Relaxed point defects in ScZr3 (P63/mmc)

Each is one defect in a periodic cell, named by the atoms that it adds and removes. Nearby atoms may have rearranged, and its site needn't be the most stable one. Unless it was free, the lattice is the bulk crystal's, which may come from another functional.

One Sc vacancy (Sc11Zr36), relaxed in LDA:
47
Lattice="0 0 10.0449 9.4838 5.4755 0 -9.4838 5.4755 0" pbc="T T T"
Zr -1.594 0.981 1.255
Zr 1.59 0.971 1.255
Sc -6.358 3.678 1.255
Zr -3.191 3.736 1.255
Zr 3.167 3.674 1.255
Zr 0.004 3.768 1.255
Zr -4.764 6.397 1.255
Zr 1.621 6.372 1.255
Zr 4.749 6.437 1.255
Sc -3.088 9.142 1.255
Zr -0.009 9.268 1.255
Zr 4.752 4.588 3.75
Sc -0.068 7.322 3.691
Sc -3.19 1.881 3.76
Zr -0.019 1.897 3.754
Sc 3.15 1.855 3.77
Zr -7.935 4.599 3.768
Zr -4.781 4.591 3.767
Zr -1.593 4.606 3.765
Zr 1.554 4.586 3.782
Zr 7.868 4.617 3.785
Zr -3.187 7.34 3.784
Zr 3.129 7.327 3.766
Zr -1.607 0.955 6.278
Zr 1.552 0.962 6.278
Sc -6.335 3.691 6.278
Zr -3.181 3.688 6.278
Sc -0.042 3.692 6.278
Zr 3.15 3.691 6.278
Sc 6.291 3.672 6.278
Zr -4.759 6.429 6.278
Zr -1.605 6.43 6.278
Zr 4.722 6.412 6.278
Zr 1.518 6.453 6.278
Zr -0.023 9.128 6.278
Sc -3.19 1.881 8.795
Zr -0.019 1.897 8.801
Sc 3.15 1.855 8.786
Zr -7.935 4.599 8.787
Zr -4.781 4.591 8.788
Zr -1.593 4.606 8.79
Zr 1.554 4.586 8.773
Zr 4.752 4.588 8.806
Zr 7.868 4.617 8.771
Zr -3.187 7.34 8.771
Zr 3.129 7.327 8.789
Sc -0.068 7.322 8.864

One Zr vacancy (Sc12Zr35), relaxed in LDA:
47
Lattice="0 0 10.0449 9.4838 5.4755 0 -9.4838 5.4755 0" pbc="T T T"
Zr 1.504 0.885 1.255
Zr -3.162 3.643 1.255
Sc 0.064 3.61 1.255
Sc 6.255 3.611 1.255
Sc -6.324 3.7 1.255
Zr -4.668 6.361 1.255
Zr -1.552 6.401 1.255
Zr 1.616 6.428 1.255
Zr 4.704 6.428 1.255
Zr 7.871 6.402 1.255
Zr -0.001 9.118 1.255
Sc 3.16 1.91 3.686
Zr -1.553 4.572 3.748
Zr 7.873 4.572 3.747
Sc -3.173 1.852 3.765
Zr -0.018 1.855 3.782
Zr -7.906 4.604 3.769
Zr -4.741 4.604 3.769
Zr 1.58 4.594 3.785
Zr 4.739 4.594 3.785
Zr -3.147 7.331 3.782
Sc 0.009 7.327 3.764
Zr 3.16 7.354 3.767
Zr -1.585 0.931 6.278
Zr 1.62 0.968 6.278
Sc -6.324 3.671 6.278
Zr -3.143 3.683 6.278
Sc 0.006 3.698 6.278
Zr 3.16 3.684 6.278
Sc 6.313 3.699 6.278
Zr -4.784 6.443 6.278
Zr -1.578 6.407 6.278
Zr 1.58 6.417 6.278
Zr 4.74 6.417 6.278
Zr -0.021 9.158 6.278
Sc -3.173 1.852 8.791
Zr -0.018 1.855 8.773
Zr -7.906 4.604 8.787
Zr -4.741 4.604 8.787
Zr -1.553 4.572 8.808
Zr 1.58 4.594 8.77
Zr 4.739 4.594 8.771
Zr 7.873 4.572 8.808
Zr -3.147 7.331 8.773
Sc 0.009 7.327 8.791
Zr 3.16 7.354 8.789
Sc 3.16 1.91 8.869
